Relaxed structures from a DFT study of an adlayer of CH3 on Ru(10-11)

They can include metastable forms and reference structures, such as a clean host or a free molecule. Learned potentials proposed many of the starting structures, and made any amorphous part.

A slab (C7H21Ru56), relaxed in rev-vdW-DF2 with the first 28 atoms held:
84
Lattice="9.7555 0 0 -4.8777 9.4871 0 0 0 22.5" pbc="T T F"
Ru 3.493 0 6
Ru 8.371 1.355 6
Ru 3.493 2.711 6
Ru -1.385 4.066 6
Ru 3.493 5.421 6
Ru -1.385 6.777 6
Ru 3.493 8.132 6
Ru 0.866 0 6.343
Ru 5.743 1.355 6.343
Ru 0.866 2.711 6.343
Ru 5.744 4.066 6.343
Ru 0.866 5.421 6.343
Ru 5.744 6.777 6.343
Ru 0.866 8.132 6.343
Ru 7.241 0 8.058
Ru 2.363 1.355 8.058
Ru 7.241 2.711 8.058
Ru 2.363 4.066 8.058
Ru -2.515 5.421 8.058
Ru 2.363 6.777 8.058
Ru -2.515 8.132 8.058
Ru 4.614 0 8.401
Ru -0.264 1.355 8.401
Ru 4.614 2.711 8.401
Ru -0.264 4.066 8.401
Ru 4.614 5.421 8.401
Ru -0.264 6.777 8.401
Ru 4.614 8.132 8.401
Ru 6.093 1.376 10.133
Ru 6.09 4.059 10.107
Ru 1.201 5.407 10.146
Ru 6.085 6.772 10.143
Ru 1.205 8.151 10.146
Ru 1.2 0.026 10.154
Ru 1.192 2.711 10.163
Ru 8.348 0.005 10.492
Ru 3.481 1.38 10.508
Ru 8.347 2.724 10.513
Ru 3.462 4.053 10.494
Ru -1.4 5.434 10.492
Ru 3.48 6.773 10.488
Ru -1.391 8.148 10.497
Ru 5.09 2.741 12.144
Ru 5.039 5.402 12.138
Ru 0.144 6.788 12.145
Ru 5.03 8.12 12.138
Ru 5.026 0.041 12.171
Ru 0.098 1.365 12.176
Ru 0.105 4.061 12.177
Ru 2.364 -0.001 12.418
Ru 2.366 5.418 12.398
Ru -2.499 6.813 12.406
Ru 2.385 8.08 12.397
Ru 2.402 2.71 12.492
Ru 7.257 1.278 12.629
Ru 7.274 4.106 12.571
C 5.48 4.184 13.995
C 1.466 6.749 14.005
C -3.439 8.117 14.005
H 4.822 0.225 14.089
H 0.092 1.29 14.084
H 0.088 4.171 14.096
C 5.891 0.666 14.223
C 8.712 1.084 14.19
C -1.056 4.335 14.177
H 4.804 5.09 14.154
H 4.828 3.319 14.259
H 1.904 5.795 14.425
H 0.434 6.814 14.423
H 5.294 8.075 14.444
H -2.952 9.038 14.447
H -2.891 7.235 14.451
H 2.046 7.577 14.489
H 8.664 0.082 14.637
C 2.402 2.707 14.634
H -1.147 5.332 14.629
H 5.68 1.578 14.803
H 6.244 4.263 14.786
H 8.425 1.827 14.948
H -1.325 3.572 14.921
H 1.505 9.431 14.89
H 3.069 1.902 14.99
H 2.785 3.666 15.021
H 1.405 2.542 15.069

A slab (C7H21Ru56), relaxed in rev-vdW-DF2 with the first 28 atoms held:
84
Lattice="9.7555 0 0 -4.8777 9.4871 0 0 0 22.5" pbc="T T F"
Ru 3.493 0 6
Ru 8.371 1.355 6
Ru 3.493 2.711 6
Ru -1.385 4.066 6
Ru 3.493 5.421 6
Ru -1.385 6.777 6
Ru 3.493 8.132 6
Ru 0.866 0 6.343
Ru 5.743 1.355 6.343
Ru 0.866 2.711 6.343
Ru 5.744 4.066 6.343
Ru 0.866 5.421 6.343
Ru 5.744 6.777 6.343
Ru 0.866 8.132 6.343
Ru 7.241 0 8.058
Ru 2.363 1.355 8.058
Ru 7.241 2.711 8.058
Ru 2.363 4.066 8.058
Ru -2.515 5.421 8.058
Ru 2.363 6.777 8.058
Ru -2.515 8.132 8.058
Ru 4.614 0 8.401
Ru -0.264 1.355 8.401
Ru 4.614 2.711 8.401
Ru -0.264 4.066 8.401
Ru 4.614 5.421 8.401
Ru -0.264 6.777 8.401
Ru 4.614 8.132 8.401
Ru 6.085 1.357 10.106
Ru 1.22 2.714 10.146
Ru 1.204 5.418 10.121
Ru 6.081 6.782 10.142
Ru 1.225 8.148 10.142
Ru 1.226 0.006 10.173
Ru 6.094 4.08 10.152
Ru 8.361 0.019 10.481
Ru 3.496 1.359 10.476
Ru 8.346 2.723 10.507
Ru 3.464 4.071 10.501
Ru -1.381 5.441 10.502
Ru 3.457 6.759 10.497
Ru -1.421 8.137 10.486
Ru 5.061 2.701 12.107
Ru 0.175 4.095 12.148
Ru 0.173 6.809 12.133
Ru 4.989 8.145 12.099
Ru 0.179 9.48 12.15
Ru 0.11 1.339 12.16
Ru 4.975 5.441 12.166
Ru 2.403 2.648 12.414
Ru 7.251 4.11 12.429
Ru -2.505 6.782 12.413
Ru 2.375 8.153 12.43
Ru 7.288 1.399 12.576
Ru 2.399 5.386 12.61
Ru -2.493 9.47 12.602
H 0.133 1.13 14.049
C 6.16 2.798 14.03
C 0.732 8.157 13.987
H 5.045 5.579 14.055
C 8.749 1.252 14.174
C 0.673 4.51 14.176
C 3.888 5.547 14.184
C 2.672 1.363 14.304
H 2.759 2.513 14.312
H 5.08 2.969 14.271
H -2.651 6.907 14.302
C -2.73 8.073 14.276
H 6.711 3.704 14.433
H 1.533 5.203 14.441
H 0.142 7.284 14.351
H 0.202 9.069 14.355
H 1.707 8.132 14.543
H -0.21 5.022 14.592
H 3.637 1.065 14.741
H 6.468 1.94 14.662
H 0.868 3.585 14.74
H 3.709 6.478 14.745
H 8.507 0.347 14.754
H -1.097 2.154 14.798
H 3.75 4.676 14.845
H -3.7 8.248 14.775
H 1.873 1.168 15.036
H -1.92 8.36 14.966

A slab (C7H21Ru56), relaxed in rev-vdW-DF2 with the first 28 atoms held:
84
Lattice="9.7555 0 0 -4.8777 9.4871 0 0 0 22.5" pbc="T T F"
Ru 3.493 0 6
Ru 8.371 1.355 6
Ru 3.493 2.711 6
Ru -1.385 4.066 6
Ru 3.493 5.421 6
Ru -1.385 6.777 6
Ru 3.493 8.132 6
Ru 0.866 0 6.343
Ru 5.743 1.355 6.343
Ru 0.866 2.711 6.343
Ru 5.744 4.066 6.343
Ru 0.866 5.421 6.343
Ru 5.744 6.777 6.343
Ru 0.866 8.132 6.343
Ru 7.241 0 8.058
Ru 2.363 1.355 8.058
Ru 7.241 2.711 8.058
Ru 2.363 4.066 8.058
Ru -2.515 5.421 8.058
Ru 2.363 6.777 8.058
Ru -2.515 8.132 8.058
Ru 4.614 0 8.401
Ru -0.264 1.355 8.401
Ru 4.614 2.711 8.401
Ru -0.264 4.066 8.401
Ru 4.614 5.421 8.401
Ru -0.264 6.777 8.401
Ru 4.614 8.132 8.401
Ru 6.079 1.359 10.101
Ru 1.198 5.424 10.125
Ru 6.084 6.771 10.145
Ru 1.228 8.141 10.142
Ru 1.221 0.015 10.176
Ru 1.213 2.719 10.151
Ru 6.089 4.081 10.153
Ru 8.36 0.011 10.492
Ru 3.494 1.369 10.469
Ru 8.344 2.722 10.507
Ru 3.457 4.078 10.5
Ru -1.388 5.436 10.501
Ru 3.473 6.781 10.483
Ru -1.419 8.14 10.483
Ru 5.067 2.698 12.101
Ru 0.165 6.803 12.14
Ru 5.011 8.141 12.133
Ru 0.177 9.481 12.138
Ru 0.097 1.361 12.155
Ru 0.167 4.085 12.164
Ru 4.951 5.431 12.162
Ru 2.403 2.647 12.412
Ru 7.243 4.104 12.438
Ru -2.5 6.762 12.413
Ru 2.364 8.136 12.436
Ru -2.511 9.473 12.549
Ru 7.284 1.379 12.579
Ru 2.37 5.359 12.614
C 6.136 2.804 14.025
C -3.407 8.102 14.016
C 0.677 8.165 13.969
H 0.133 1.214 14.056
H -0.048 4.276 14.073
H 4.968 5.528 14.07
H 5.202 7.981 14.106
C 8.748 1.284 14.182
C 1.045 4.651 14.205
C 3.816 5.468 14.204
C 2.682 1.343 14.289
H 2.988 2.442 14.301
H 5.083 2.975 14.341
H -3.015 7.039 14.272
H 0.034 7.318 14.314
H 0.165 9.092 14.325
H 6.723 3.69 14.427
H 1.635 8.105 14.55
H 6.478 1.917 14.601
H 3.577 0.873 14.727
H 8.533 0.372 14.763
H 8.625 2.182 14.806
H 1.519 3.873 14.821
H 3.699 4.583 14.848
H 0.88 5.542 14.832
H 3.605 6.38 14.784
H -3.163 8.666 14.929
H 1.849 1.266 15.005

A slab (C8H24Ru56), relaxed in rev-vdW-DF2 with the first 28 atoms held:
88
Lattice="9.7555 0 0 -4.8777 9.4871 0 0 0 22.5" pbc="T T F"
Ru 3.493 0 6
Ru 8.371 1.355 6
Ru 3.493 2.711 6
Ru -1.385 4.066 6
Ru 3.493 5.421 6
Ru -1.385 6.777 6
Ru 3.493 8.132 6
Ru 0.866 0 6.343
Ru 5.743 1.355 6.343
Ru 0.866 2.711 6.343
Ru 5.744 4.066 6.343
Ru 0.866 5.421 6.343
Ru 5.744 6.777 6.343
Ru 0.866 8.132 6.343
Ru 7.241 0 8.058
Ru 2.363 1.355 8.058
Ru 7.241 2.711 8.058
Ru 2.363 4.066 8.058
Ru -2.515 5.421 8.058
Ru 2.363 6.777 8.058
Ru -2.515 8.132 8.058
Ru 4.614 0 8.401
Ru -0.264 1.355 8.401
Ru 4.614 2.711 8.401
Ru -0.264 4.066 8.401
Ru 4.614 5.421 8.401
Ru -0.264 6.777 8.401
Ru 4.614 8.132 8.401
Ru 1.225 0.003 10.137
Ru 6.103 4.07 10.135
Ru 1.204 5.434 10.137
Ru 6.081 6.797 10.123
Ru 6.112 1.357 10.159
Ru 1.221 2.711 10.164
Ru 1.204 8.133 10.15
Ru 3.484 1.358 10.471
Ru -1.39 2.713 10.47
Ru 3.462 4.077 10.471
Ru -1.414 5.445 10.47
Ru 3.478 6.787 10.506
Ru -1.392 8.141 10.522
Ru 3.474 9.472 10.506
Ru 5.014 2.757 12.131
Ru 0.083 4.057 12.093
Ru 5.049 5.419 12.119
Ru 5.072 0.006 12.155
Ru 0.055 1.384 12.154
Ru 0.1 6.771 12.171
Ru 5.058 8.127 12.165
Ru 2.398 0.089 12.405
Ru 7.233 4.078 12.429
Ru 2.366 5.402 12.387
Ru 2.449 8.047 12.516
Ru 7.233 1.339 12.586
Ru 2.352 2.744 12.602
Ru -2.476 6.865 12.611
C 5.546 4.165 13.961
H 0.119 6.547 14.05
H 4.939 0.038 14.064
C -0.689 1.58 14.139
H 4.975 8.022 14.089
C 5.855 0.742 14.179
C -1.027 6.684 14.196
C -3.738 7.555 14.223
H 2.743 0.286 14.298
C 2.548 1.416 14.308
H 4.951 3.306 14.329
C 2.096 4.128 14.279
H 4.965 5.064 14.284
H 2.077 5.276 14.28
H 7.959 1.698 14.383
H -0.285 2.507 14.571
H 6.5 4.175 14.553
C 2.683 7.674 14.625
H -0.363 0.705 14.723
H 5.44 1.612 14.702
H 3.453 1.768 14.826
H 1.143 3.901 14.785
H -1.27 5.776 14.771
H 5.792 6.67 14.838
H -1.087 7.57 14.845
H 6.459 0.171 14.891
H 3.322 6.821 14.889
H -3.222 8.286 14.859
H 1.682 1.544 14.969
H 2.923 3.899 14.971
H 1.699 7.531 15.1
H 3.15 8.575 15.058

A slab (C8H24Ru56), relaxed in rev-vdW-DF2 with the first 28 atoms held:
88
Lattice="9.7555 0 0 -4.8777 9.4871 0 0 0 22.5" pbc="T T F"
Ru 3.493 0 6
Ru 8.371 1.355 6
Ru 3.493 2.711 6
Ru -1.385 4.066 6
Ru 3.493 5.421 6
Ru -1.385 6.777 6
Ru 3.493 8.132 6
Ru 0.866 0 6.343
Ru 5.743 1.355 6.343
Ru 0.866 2.711 6.343
Ru 5.744 4.066 6.343
Ru 0.866 5.421 6.343
Ru 5.744 6.777 6.343
Ru 0.866 8.132 6.343
Ru 7.241 0 8.058
Ru 2.363 1.355 8.058
Ru 7.241 2.711 8.058
Ru 2.363 4.066 8.058
Ru -2.515 5.421 8.058
Ru 2.363 6.777 8.058
Ru -2.515 8.132 8.058
Ru 4.614 0 8.401
Ru -0.264 1.355 8.401
Ru 4.614 2.711 8.401
Ru -0.264 4.066 8.401
Ru 4.614 5.421 8.401
Ru -0.264 6.777 8.401
Ru 4.614 8.132 8.401
Ru 6.073 1.361 10.108
Ru 6.101 4.087 10.149
Ru 1.203 5.438 10.126
Ru 6.077 6.774 10.123
Ru 1.22 0.002 10.151
Ru 1.213 2.721 10.153
Ru 1.222 8.127 10.155
Ru 8.35 0.011 10.496
Ru 3.488 1.366 10.508
Ru 8.352 2.701 10.508
Ru 3.46 4.074 10.494
Ru -1.392 5.428 10.471
Ru 3.481 6.79 10.479
Ru -1.413 8.133 10.503
Ru 0.119 1.355 12.141
Ru 5.086 2.726 12.129
Ru 0.177 4.072 12.128
Ru 4.995 5.446 12.146
Ru 5.044 8.13 12.132
Ru 0.224 9.475 12.147
Ru 0.112 6.755 12.154
Ru 2.423 0.055 12.415
Ru 7.255 4.109 12.416
Ru 2.37 8.098 12.432
Ru 2.424 2.655 12.465
Ru 7.314 1.395 12.576
Ru 2.384 5.381 12.595
Ru -2.508 6.842 12.594
H 0.188 1.233 14.039
C 6.171 3.016 14.074
H 0.047 4.105 14.08
C 1.168 4.378 14.139
H 4.942 5.449 14.066
H 0.009 6.647 14.079
H 4.879 8.039 14.063
C 1.117 9.094 14.12
C 8.803 1.323 14.163
C 3.802 5.412 14.198
C -1.129 6.678 14.213
C -3.753 7.77 14.16
C 2.749 1.421 14.3
H 3.177 0.384 14.367
H 5.128 3.192 14.402
H 6.722 3.962 14.386
H 1.86 8.253 14.357
H 0.189 8.73 14.584
H 6.351 0.449 14.722
H 3.583 2.022 14.693
H 6.58 2.231 14.721
H 1.638 3.531 14.658
H -3.31 8.617 14.701
H 8.579 0.426 14.761
H -1.058 2.232 14.773
H 3.655 4.515 14.818
H 1.155 5.234 14.835
H -1.336 5.747 14.764
H 3.595 6.316 14.791
H 5.952 6.918 14.855
H -1.28 7.54 14.881
H 1.901 1.476 15

A slab (C8H24Ru56), relaxed in rev-vdW-DF2 with the first 28 atoms held:
88
Lattice="9.7555 0 0 -4.8777 9.4871 0 0 0 22.5" pbc="T T F"
Ru 3.493 0 6
Ru 8.371 1.355 6
Ru 3.493 2.711 6
Ru -1.385 4.066 6
Ru 3.493 5.421 6
Ru -1.385 6.777 6
Ru 3.493 8.132 6
Ru 0.866 0 6.343
Ru 5.743 1.355 6.343
Ru 0.866 2.711 6.343
Ru 5.744 4.066 6.343
Ru 0.866 5.421 6.343
Ru 5.744 6.777 6.343
Ru 0.866 8.132 6.343
Ru 7.241 0 8.058
Ru 2.363 1.355 8.058
Ru 7.241 2.711 8.058
Ru 2.363 4.066 8.058
Ru -2.515 5.421 8.058
Ru 2.363 6.777 8.058
Ru -2.515 8.132 8.058
Ru 4.614 0 8.401
Ru -0.264 1.355 8.401
Ru 4.614 2.711 8.401
Ru -0.264 4.066 8.401
Ru 4.614 5.421 8.401
Ru -0.264 6.777 8.401
Ru 4.614 8.132 8.401
Ru 6.108 1.357 10.143
Ru 1.218 2.721 10.141
Ru 6.087 4.074 10.147
Ru 1.227 5.421 10.146
Ru 6.085 6.789 10.13
Ru 1.219 8.145 10.179
Ru -3.652 9.485 10.155
Ru 8.36 0.01 10.47
Ru 3.453 1.36 10.47
Ru -1.407 2.751 10.492
Ru 3.49 4.054 10.502
Ru -1.424 5.439 10.496
Ru 3.458 6.766 10.48
Ru -1.388 8.136 10.488
Ru 0.061 1.347 12.132
Ru 5.038 2.736 12.133
Ru 0.145 4.053 12.142
Ru 4.97 8.149 12.117
Ru 4.961 5.421 12.155
Ru 0.153 6.796 12.152
Ru 0.146 9.468 12.155
Ru 2.378 2.662 12.421
Ru -2.524 6.808 12.4
Ru 7.252 1.368 12.508
Ru 7.281 4.134 12.503
Ru 2.373 5.404 12.519
Ru 2.434 8.142 12.52
Ru -2.527 9.484 12.63
C 5.597 1.356 13.9
C 0.676 5.415 13.931
H 4.917 0.425 14.019
H 4.889 2.256 14.024
C -0.652 1.371 14.13
H -0.005 4.508 14.072
H -0.048 6.301 14.063
C 4.288 5.392 14.162
C 2.423 1.39 14.317
H 2.385 2.557 14.322
H -2.583 6.946 14.304
C -2.614 8.099 14.313
H 8.012 1.524 14.367
H 3.179 5.369 14.376
H 9.382 0.436 14.634
H -0.188 2.242 14.615
C 7.238 4.166 14.639
C 2.178 8.13 14.633
H 4.665 4.49 14.659
H 4.647 6.3 14.673
H 3.341 1.182 14.883
H 6.111 1.343 14.876
H 1.245 5.438 14.874
H 1.12 8.063 14.931
H -3.537 8.301 14.882
H -1.738 8.35 14.933
H 1.564 1.147 14.952
H 6.461 3.487 15.018
H -1.555 3.825 15.048
H 7.029 5.163 15.05
H 2.718 7.278 15.067
H 2.602 9.048 15.063

A slab (C8H24Ru56), relaxed in rev-vdW-DF2 with the first 28 atoms held:
88
Lattice="9.7555 0 0 -4.8777 9.4871 0 0 0 22.5" pbc="T T F"
Ru 3.493 0 6
Ru 8.371 1.355 6
Ru 3.493 2.711 6
Ru -1.385 4.066 6
Ru 3.493 5.421 6
Ru -1.385 6.777 6
Ru 3.493 8.132 6
Ru 0.866 0 6.343
Ru 5.743 1.355 6.343
Ru 0.866 2.711 6.343
Ru 5.744 4.066 6.343
Ru 0.866 5.421 6.343
Ru 5.744 6.777 6.343
Ru 0.866 8.132 6.343
Ru 7.241 0 8.058
Ru 2.363 1.355 8.058
Ru 7.241 2.711 8.058
Ru 2.363 4.066 8.058
Ru -2.515 5.421 8.058
Ru 2.363 6.777 8.058
Ru -2.515 8.132 8.058
Ru 4.614 0 8.401
Ru -0.264 1.355 8.401
Ru 4.614 2.711 8.401
Ru -0.264 4.066 8.401
Ru 4.614 5.421 8.401
Ru -0.264 6.777 8.401
Ru 4.614 8.132 8.401
Ru 6.084 1.361 10.13
Ru 1.221 2.729 10.147
Ru 1.206 5.438 10.132
Ru 6.083 6.77 10.131
Ru -3.661 9.48 10.142
Ru 6.097 4.087 10.153
Ru 1.223 8.128 10.154
Ru 8.362 0.01 10.5
Ru 3.447 1.355 10.472
Ru -1.394 2.72 10.502
Ru 3.46 4.082 10.491
Ru -1.398 5.42 10.492
Ru 3.478 6.789 10.496
Ru -1.419 8.13 10.488
Ru 5.059 0.018 12.109
Ru 5.062 2.707 12.101
Ru 0.163 4.082 12.148
Ru 0.137 6.787 12.149
Ru 5.045 8.126 12.148
Ru 0.076 1.359 12.163
Ru 5.014 5.42 12.153
Ru 2.421 0.075 12.442
Ru 2.424 2.652 12.42
Ru 7.244 1.365 12.457
Ru 7.26 4.074 12.502
Ru 2.383 8.144 12.503
Ru 2.41 5.348 12.608
Ru -2.469 6.862 12.601
H 4.997 5.275 14.023
H 0.121 6.924 14.019
C 8.98 1.366 14.127
H 0.011 4.267 14.071
H 4.904 7.963 14.069
C 1.137 4.492 14.173
C 3.852 5.268 14.174
C -1.023 6.949 14.167
C -3.73 7.712 14.173
C 2.696 1.274 14.286
H 7.861 1.369 14.363
H 3.167 2.286 14.411
H 9.341 0.465 14.64
H -0.41 2.264 14.641
C 6.995 3.984 14.619
C 2.103 8.234 14.618
H 3.504 0.617 14.658
H 1.552 3.637 14.725
H -1.137 7.88 14.74
H -3.293 8.555 14.724
H 3.733 4.346 14.761
H -1.208 6.08 14.816
H 3.677 6.147 14.812
H 1.817 1.218 14.943
H 6.262 3.215 14.912
H 1.11 5.356 14.855
H 5.977 6.847 14.852
H 1.368 9.001 14.911
H -1.788 3.71 15.06
H 6.687 4.941 15.065
H 1.801 7.276 15.065
H 3.076 8.513 15.054

A slab (C9H27Ru56), relaxed in rev-vdW-DF2 with the first 28 atoms held:
92
Lattice="9.7555 0 0 -4.8777 9.4871 0 0 0 22.5" pbc="T T F"
Ru 3.493 0 6
Ru 8.371 1.355 6
Ru 3.493 2.711 6
Ru -1.385 4.066 6
Ru 3.493 5.421 6
Ru -1.385 6.777 6
Ru 3.493 8.132 6
Ru 0.866 0 6.343
Ru 5.743 1.355 6.343
Ru 0.866 2.711 6.343
Ru 5.744 4.066 6.343
Ru 0.866 5.421 6.343
Ru 5.744 6.777 6.343
Ru 0.866 8.132 6.343
Ru 7.241 0 8.058
Ru 2.363 1.355 8.058
Ru 7.241 2.711 8.058
Ru 2.363 4.066 8.058
Ru -2.515 5.421 8.058
Ru 2.363 6.777 8.058
Ru -2.515 8.132 8.058
Ru 4.614 0 8.401
Ru -0.264 1.355 8.401
Ru 4.614 2.711 8.401
Ru -0.264 4.066 8.401
Ru 4.614 5.421 8.401
Ru -0.264 6.777 8.401
Ru 4.614 8.132 8.401
Ru 1.207 0.024 10.137
Ru 1.2 2.727 10.134
Ru 6.078 4.06 10.135
Ru 6.083 6.763 10.134
Ru 1.216 8.137 10.13
Ru 6.096 1.376 10.158
Ru 1.227 5.42 10.157
Ru 8.352 0.02 10.496
Ru 3.471 1.357 10.502
Ru 8.35 2.719 10.494
Ru 3.47 4.071 10.498
Ru -1.404 5.43 10.495
Ru 3.479 6.777 10.496
Ru -1.444 8.132 10.474
Ru 5.055 0.021 12.115
Ru 0.141 4.082 12.149
Ru 0.179 6.768 12.117
Ru 4.935 8.136 12.136
Ru 0.158 1.375 12.151
Ru 5.016 2.707 12.154
Ru 5.044 5.413 12.153
Ru -2.486 6.853 12.429
Ru -2.483 9.433 12.402
Ru 7.281 1.392 12.511
Ru 2.411 5.406 12.516
Ru 2.38 8.142 12.51
Ru 2.405 2.638 12.614
Ru 7.285 4.153 12.606
C 0.697 8.142 13.882
H 5.011 2.447 14.011
H 0.141 4.35 14.006
H 0.032 7.211 13.997
H -0.018 9.034 14.008
H -0.01 1.595 14.067
H 4.896 5.221 14.069
C 4.198 8.148 14.13
C 1.106 1.85 14.189
C 3.865 2.486 14.169
C -1.005 4.315 14.16
C 6.005 4.933 14.191
C -2.428 7.992 14.303
H 3.101 8.199 14.383
H -2.083 9.059 14.418
C 7.118 1.399 14.643
C 2.251 5.397 14.647
H 4.534 7.231 14.627
H 4.606 9.036 14.629
H 3.715 1.552 14.73
H -1.157 5.255 14.709
H 1.524 1.022 14.775
H 1.038 2.731 14.845
H 3.732 3.347 14.837
H -1.143 3.46 14.836
H 5.913 4.054 14.846
H 6.451 5.75 14.77
H -1.624 7.44 14.816
H -3.348 7.904 14.886
H 1.223 8.148 14.851
H 6.293 0.773 15.01
H 1.456 6.056 15.023
H 8.053 0.999 15.068
H 6.971 2.405 15.056
H 2.06 4.396 15.055
H 3.205 5.751 15.071

A slab (C9H27Ru56), relaxed in rev-vdW-DF2 with the first 28 atoms held:
92
Lattice="9.7555 0 0 -4.8777 9.4871 0 0 0 22.5" pbc="T T F"
Ru 3.493 0 6
Ru 8.371 1.355 6
Ru 3.493 2.711 6
Ru -1.385 4.066 6
Ru 3.493 5.421 6
Ru -1.385 6.777 6
Ru 3.493 8.132 6
Ru 0.866 0 6.343
Ru 5.743 1.355 6.343
Ru 0.866 2.711 6.343
Ru 5.744 4.066 6.343
Ru 0.866 5.421 6.343
Ru 5.744 6.777 6.343
Ru 0.866 8.132 6.343
Ru 7.241 0 8.058
Ru 2.363 1.355 8.058
Ru 7.241 2.711 8.058
Ru 2.363 4.066 8.058
Ru -2.515 5.421 8.058
Ru 2.363 6.777 8.058
Ru -2.515 8.132 8.058
Ru 4.614 0 8.401
Ru -0.264 1.355 8.401
Ru 4.614 2.711 8.401
Ru -0.264 4.066 8.401
Ru 4.614 5.421 8.401
Ru -0.264 6.777 8.401
Ru 4.614 8.132 8.401
Ru 1.208 0.019 10.141
Ru 6.095 1.373 10.146
Ru 6.083 4.067 10.116
Ru 6.091 6.761 10.141
Ru 1.213 8.137 10.139
Ru 1.227 2.722 10.169
Ru 1.226 5.421 10.155
Ru 8.348 0.025 10.49
Ru 3.487 1.349 10.494
Ru 8.339 2.719 10.488
Ru 3.477 4.074 10.488
Ru -1.403 5.43 10.5
Ru 3.474 6.781 10.485
Ru -1.445 8.126 10.482
Ru 5.057 0.029 12.123
Ru 0.144 1.365 12.143
Ru 0.134 4.089 12.144
Ru 5.033 5.414 12.138
Ru 0.181 6.765 12.123
Ru 4.933 8.139 12.129
Ru 4.988 2.699 12.155
Ru -2.484 9.44 12.403
Ru 7.27 1.399 12.51
Ru 2.421 5.402 12.515
Ru -2.499 6.846 12.464
Ru 2.382 8.14 12.508
Ru 2.37 2.638 12.568
Ru 7.277 4.126 12.584
C 0.74 8.053 13.917
H 0.132 4.336 14.005
H 0.038 7.138 13.993
H -0.037 1.587 14.054
C 4.229 2.487 14.136
C -1.013 4.31 14.142
C 6.04 5.16 14.119
H 4.908 5.288 14.131
C 4.218 8.21 14.126
H 0.074 8.953 14.091
C 1.064 1.886 14.181
C -2.387 8.139 14.295
H 3.129 2.608 14.374
H 3.123 8.308 14.371
H -1.964 9.179 14.402
C 7.153 1.413 14.643
H 4.478 1.511 14.573
C 2.325 5.365 14.649
H 4.539 7.299 14.647
H 4.639 9.099 14.611
H 4.661 3.287 14.749
H 6.193 4.26 14.737
H -1.176 5.251 14.686
H 6.459 6.014 14.665
H 1.517 1.073 14.762
H 0.962 2.763 14.836
H -1.173 3.456 14.814
H -1.61 7.537 14.793
H 1.283 7.951 14.871
H -3.303 8.103 14.893
H 6.487 0.624 15.018
H 6.772 2.368 15.027
H 1.326 5.621 15.033
H 3.03 6.111 15.046
H 8.146 1.241 15.086
H 2.604 4.39 15.071

A slab (C9H27Ru56), relaxed in rev-vdW-DF2 with the first 28 atoms held:
92
Lattice="9.7555 0 0 -4.8777 9.4871 0 0 0 22.5" pbc="T T F"
Ru 3.493 0 6
Ru 8.371 1.355 6
Ru 3.493 2.711 6
Ru -1.385 4.066 6
Ru 3.493 5.421 6
Ru -1.385 6.777 6
Ru 3.493 8.132 6
Ru 0.866 0 6.343
Ru 5.743 1.355 6.343
Ru 0.866 2.711 6.343
Ru 5.744 4.066 6.343
Ru 0.866 5.421 6.343
Ru 5.744 6.777 6.343
Ru 0.866 8.132 6.343
Ru 7.241 0 8.058
Ru 2.363 1.355 8.058
Ru 7.241 2.711 8.058
Ru 2.363 4.066 8.058
Ru -2.515 5.421 8.058
Ru 2.363 6.777 8.058
Ru -2.515 8.132 8.058
Ru 4.614 0 8.401
Ru -0.264 1.355 8.401
Ru 4.614 2.711 8.401
Ru -0.264 4.066 8.401
Ru 4.614 5.421 8.401
Ru -0.264 6.777 8.401
Ru 4.614 8.132 8.401
Ru 1.207 0.001 10.14
Ru 1.198 2.716 10.114
Ru 6.086 4.072 10.143
Ru 1.203 8.127 10.095
Ru 6.088 1.375 10.163
Ru 1.261 5.435 10.178
Ru 6.102 6.785 10.17
Ru 8.334 0.037 10.494
Ru 3.468 1.343 10.502
Ru -1.392 2.733 10.5
Ru 3.463 4.045 10.51
Ru -1.398 5.428 10.478
Ru 3.494 6.798 10.48
Ru -1.417 8.134 10.468
Ru 5.072 0.007 12.114
Ru 0.159 1.382 12.132
Ru 0.211 4.082 12.137
Ru 4.972 5.44 12.131
Ru 0.19 6.797 12.12
Ru 4.952 8.129 12.144
Ru 4.994 2.713 12.158
Ru 7.272 4.098 12.407
Ru -2.487 9.412 12.389
Ru 7.274 1.451 12.505
Ru 2.38 8.152 12.528
Ru 2.412 2.607 12.589
Ru 2.402 5.391 12.592
Ru -2.481 6.777 12.617
C 0.724 8.194 13.944
H 4.98 2.572 14.052
H 0.093 4.349 14.122
H 0.01 7.323 14.061
H 4.848 8.303 14.053
H 0.06 9.114 14.077
C 0.686 1.719 14.171
C 3.85 2.409 14.163
C 1.107 4.849 14.24
C 4.406 5.446 14.161
C 3.712 8.378 14.163
H 7.543 4.25 14.298
C -2.264 5.401 14.298
C -2.446 8.122 14.338
H -2.388 9.266 14.326
H 3.315 5.49 14.444
H 1.656 2.199 14.466
H 3.79 1.416 14.63
C 7.035 1.684 14.636
H -0.08 2.376 14.597
H 4.805 4.549 14.641
H 4.844 6.327 14.633
H 3.569 9.351 14.633
H 0.695 0.76 14.707
H -1.315 5.667 14.781
H 0.875 5.763 14.807
H 3.586 3.175 14.909
H 1.653 4.167 14.906
H 3.471 7.578 14.876
H -1.556 7.861 14.927
H 1.317 8.178 14.873
H 6.411 0.875 15.044
H 6.612 2.632 14.999
H 6.67 5.604 14.997
H -3.327 7.926 14.968
H 8.037 1.603 15.08
